Relaxed crystal structures

TlPr2MnTe5 (C2/m), relaxed in r2SCAN:
{"group": "C2/m", "cell": {"a": 7.941, "b": 4.615, "c": 36.189, "beta": 95.01}, "sites": [["Tl", "2a", 0, 0, 0], ["Tl", "2c", 0, 0, 0.5], ["Pr", "4i", 0.3753, 0, 0.1127], ["Pr", "4i", 0.3767, 0, 0.6129], ["Mn", "4i", 0.0865, 0, 0.7379], ["Te", "4i", 0.0577, 0, 0.1616], ["Te", "4i", 0.0625, 0, 0.6621], ["Te", "4i", 0.2458, 0, 0.2445], ["Te", "4i", 0.3092, 0, 0.4373], ["Te", "4i", 0.3096, 0, 0.9376]]}

TlPr2MnTe5 (Pmmn), relaxed in r2SCAN:
{"group": "Pmmn", "origin": 2, "cell": {"a": 4.37, "b": 4.617, "c": 29.558}, "sites": [["Te", "2a", 0.25, 0.25, 0.0005], ["Pr", "2b", 0.25, 0.75, 0.0856], ["Te", "2b", 0.25, 0.75, 0.8841], ["Te", "2b", 0.25, 0.75, 0.1984], ["Pr", "2b", 0.25, 0.75, 0.7723], ["Te", "2a", 0.25, 0.25, 0.3081], ["Mn", "2b", 0.25, 0.75, 0.3581], ["Te", "2a", 0.25, 0.25, 0.586], ["Tl", "2a", 0.25, 0.25, 0.4575]]}

TlPr2MnTe5 (C2/m), relaxed in r2SCAN:
{"group": "C2/m", "cell": {"a": 19.648, "b": 4.513, "c": 15.962, "beta": 110.52}, "sites": [["Te", "4i", 0.9149, 0, 0.9633], ["Pr", "4i", 0.5009, 0, 0.1319], ["Te", "4i", 0.9956, 0, 0.2667], ["Te", "4i", 0.6707, 0, 0.255], ["Te", "4i", 0.317, 0, 0.1231], ["Pr", "4i", 0.1628, 0, 0.3886], ["Te", "4i", 0.6607, 0, 0.5313], ["Tl", "4i", 0.1549, 0, 0.6802], ["Mn", "4i", 0.8041, 0, 0.0243]]}

TlPr2MnTe5 (P1), relaxed in r2SCAN:
{"group": "P1", "cell": {"a": 4.526, "b": 9.399, "c": 57.27, "alpha": 88.38, "beta": 87.74, "gamma": 89.97}, "sites": [["Tl", "1a", 0, 0, 0], ["Tl", "1a", 0.0015, 0.532, 0.9985], ["Tl", "1a", 0.3536, 0.831, 0.2907], ["Tl", "1a", 0.4138, 0.3046, 0.1706], ["Tl", "1a", 0.4738, 0.7741, 0.0508], ["Tl", "1a", 0.8273, 0.6227, 0.3442], ["Tl", "1a", 0.8843, 0.0678, 0.2297], ["Tl", "1a", 0.9427, 0.5348, 0.1127], ["Pr", "1a", 0.1312, 0.3137, 0.7351], ["Pr", "1a", 0.1342, 0.8136, 0.7349], ["Pr", "1a", 0.1893, 0.3414, 0.5759], ["Pr", "1a", 0.2338, 0.8414, 0.5759], ["Pr", "1a", 0.2632, 0.8673, 0.4137], ["Pr", "1a", 0.3166, 0.3743, 0.418], ["Pr", "1a", 0.3552, 0.3355, 0.2883], ["Pr", "1a", 0.4136, 0.8041, 0.1709], ["Pr", "1a", 0.4727, 0.279, 0.053], ["Pr", "1a", 0.6448, 0.0774, 0.6632], ["Pr", "1a", 0.692, 0.5772, 0.6631], ["Pr", "1a", 0.7313, 0.1039, 0.5033], ["Pr", "1a", 0.7628, 0.6048, 0.5033], ["Pr", "1a", 0.8249, 0.114, 0.3471], ["Pr", "1a", 0.8847, 0.568, 0.229], ["Pr", "1a", 0.9428, 0.0368, 0.1125], ["Mn", "1a", 0.0188, 0.2767, 0.9631], ["Mn", "1a", 0.0235, 0.7749, 0.9542], ["Mn", "1a", 0.073, 0.7935, 0.8547], ["Mn", "1a", 0.0736, 0.293, 0.8528], ["Mn", "1a", 0.544, 0.0405, 0.9066], ["Mn", "1a", 0.55, 0.5283, 0.906], ["Mn", "1a", 0.5989, 0.0512, 0.8011], ["Mn", "1a", 0.6002, 0.5532, 0.8013], ["Te", "1a", 0.031, 0.0448, 0.9337], ["Te", "1a", 0.0361, 0.5148, 0.933], ["Te", "1a", 0.0855, 0.0444, 0.8284], ["Te", "1a", 0.0864, 0.5507, 0.8286], ["Te", "1a", 0.1433, 0.0816, 0.6197], ["Te", "1a", 0.1557, 0.3235, 0.6782], ["Te", "1a", 0.1663, 0.8236, 0.6781], ["Te", "1a", 0.234, 0.8525, 0.5187], ["Te", "1a", 0.2364, 0.5817, 0.6196], ["Te", "1a", 0.2398, 0.1099, 0.4598], ["Te", "1a", 0.2456, 0.3526, 0.5188], ["Te", "1a", 0.2965, 0.6191, 0.4599], ["Te", "1a", 0.3198, 0.8827, 0.3561], ["Te", "1a", 0.3262, 0.3533, 0.3451], ["Te", "1a", 0.3833, 0.3313, 0.2319], ["Te", "1a", 0.3854, 0.8049, 0.2274], ["Te", "1a", 0.4421, 0.8, 0.1141], ["Te", "1a", 0.4443, 0.2723, 0.1091], ["Te", "1a", 0.5042, 0.2662, 0.9923], ["Te", "1a", 0.5098, 0.7711, 0.9815], ["Te", "1a", 0.5591, 0.7895, 0.8822], ["Te", "1a", 0.5602, 0.2878, 0.8797], ["Te", "1a", 0.6114, 0.3067, 0.7762], ["Te", "1a", 0.6131, 0.8064, 0.7758], ["Te", "1a", 0.6384, 0.0664, 0.7208], ["Te", "1a", 0.6411, 0.5658, 0.7208], ["Te", "1a", 0.645, 0.3368, 0.6194], ["Te", "1a", 0.7088, 0.8615, 0.4587], ["Te", "1a", 0.7134, 0.0951, 0.5606], ["Te", "1a", 0.7249, 0.5952, 0.5605], ["Te", "1a", 0.7351, 0.8368, 0.6194], ["Te", "1a", 0.7968, 0.1309, 0.4025], ["Te", "1a", 0.8065, 0.6124, 0.4013], ["Te", "1a", 0.8234, 0.3599, 0.4605], ["Te", "1a", 0.8538, 0.0975, 0.2911], ["Te", "1a", 0.8569, 0.5693, 0.2845], ["Te", "1a", 0.9126, 0.5685, 0.1731], ["Te", "1a", 0.9146, 0.0404, 0.1686], ["Te", "1a", 0.9709, 0.0422, 0.0566], ["Te", "1a", 0.9719, 0.5121, 0.0543]]}

TlPr2MnTe5 (P-1), relaxed in r2SCAN:
{"group": "P-1", "cell": {"a": 4.375, "b": 9.288, "c": 29.3, "alpha": 90, "beta": 87.16, "gamma": 89.99}, "sites": [["Tl", "2i", 0.1697, 0.375, 0.4608], ["Tl", "2i", 0.1698, 0.8751, 0.4607], ["Pr", "2i", 0.2063, 0.1255, 0.0866], ["Pr", "2i", 0.2365, 0.6255, 0.0866], ["Pr", "2i", 0.3255, 0.1251, 0.7704], ["Pr", "2i", 0.3267, 0.6251, 0.7704], ["Mn", "2i", 0.1361, 0.125, 0.3606], ["Mn", "2i", 0.1362, 0.6248, 0.3607], ["Te", "2i", 0.1467, 0.3749, 0.3107], ["Te", "2i", 0.1473, 0.8749, 0.3108], ["Te", "2i", 0.1831, 0.1249, 0.2003], ["Te", "2i", 0.1841, 0.6249, 0.2003], ["Te", "2i", 0.214, 0.3766, 0.0002], ["Te", "2i", 0.2856, 0.1249, 0.883], ["Te", "2i", 0.2858, 0.8767, 0.0002], ["Te", "2i", 0.2918, 0.6249, 0.8831], ["Te", "2i", 0.3826, 0.3749, 0.5831], ["Te", "2i", 0.3826, 0.8748, 0.5831]]}

TlPr2MnTe5 (P2/c), relaxed in r2SCAN:
{"group": "P2/c", "cell": {"a": 6.377, "b": 29.467, "c": 6.358, "beta": 92.62}, "sites": [["Tl", "4g", 0.2436, 0.0433, 0.4899], ["Pr", "2e", 0, 0.2722, 0.25], ["Pr", "2e", 0, 0.5855, 0.25], ["Pr", "2f", 0.5, 0.4144, 0.25], ["Pr", "2f", 0.5, 0.7287, 0.25], ["Mn", "2e", 0, 0.8567, 0.25], ["Mn", "2f", 0.5, 0.8608, 0.25], ["Te", "2e", 0, 0.3838, 0.25], ["Te", "2e", 0, 0.6977, 0.25], ["Te", "2f", 0.5, 0.3012, 0.25], ["Te", "2f", 0.5, 0.6163, 0.25], ["Te", "4g", 0.2501, 0.4996, 0.5], ["Te", "4g", 0.251, 0.1906, 0.4923], ["Te", "4g", 0.2548, 0.0857, 0.9806]]}

TlPr2MnTe5 (C2/m), relaxed in r2SCAN:
{"group": "C2/m", "cell": {"a": 15.935, "b": 4.523, "c": 18.656, "beta": 74.28}, "sites": [["Pr", "4i", 0.8617, 0, 0.0503], ["Te", "4i", 0.5159, 0, 0.07], ["Te", "4i", 0.2186, 0, 0.0962], ["Te", "4i", 0.8495, 0, 0.2286], ["Mn", "4i", 0.2498, 0, 0.2326], ["Te", "4i", 0.1101, 0, 0.353], ["Pr", "4i", 0.728, 0, 0.4024], ["Te", "4i", 0.3587, 0, 0.4257], ["Tl", "4i", 0.5111, 0, 0.2714]]}

TlPr2MnTe5 (Pbam), relaxed in r2SCAN:
{"group": "Pbam", "cell": {"a": 11.909, "b": 23.39, "c": 4.326}, "sites": [["Tl", "4g", 0.1834, 0.0068, 0], ["Pr", "4g", 0.0171, 0.3568, 0], ["Pr", "4g", 0.1115, 0.8313, 0], ["Mn", "4h", 0.2162, 0.164, 0.5], ["Te", "4g", 0.1479, 0.2281, 0], ["Te", "4h", 0.0313, 0.0959, 0.5], ["Te", "4h", 0.0936, 0.7282, 0.5], ["Te", "4h", 0.1351, 0.5734, 0.5], ["Te", "4h", 0.2103, 0.3856, 0.5]]}
